Relaxed surfaces of CdCl3Br2 (P-1)

Miller indices refer to the conventional cell with roughly a = 3.9 Å, b = 9.7 Å, c = 10.6 Å, alpha = 63.0°, beta = 104.8°, gamma = 107.4°. A slab's termination, or an adsorbate's site, needn't be the most stable one. Unless it was free, the lattice is the bulk crystal's, which may come from another functional.

A (011) slab (8 Br, 4 Cd and 12 Cl atoms), relaxed in r2SCAN+rVV10 with the first 12 atoms held:
24
Lattice="3.8869 0 0 -0.078 10.9341 0 0 0 30.3526" pbc="T T F"
Cl 0.092 9.134 12.133
Br 1.616 1.309 12.216
Br 3.521 6.776 12.216
Cl 3.063 4.417 12.299
Cl 1.925 0.53 14.467
Cd 3.74 9.567 14.619
Br 0.445 3.839 15.146
Cl 1.794 7.887 15.207
Br 1.249 3.296 17.242
Cl 3.708 10.182 17.181
Cd 1.762 8.502 17.769
Cl 3.655 6.604 17.92
Br 2.113 10.376 7.294
Cl 1.298 5.267 8.767
Br 2.88 9.794 9.384
Cd 3.251 4.075 9.811
Cl 1.298 2.108 9.974
Br 2.103 0.332 20.214
Cl 2.729 2.776 20.168
Br 0.323 5.904 20.251
Cl 1.469 9.006 20.285
Cd 0.824 2.662 22.092
Cl 0.903 5.238 22.399
Cl 2.786 1.973 23.532
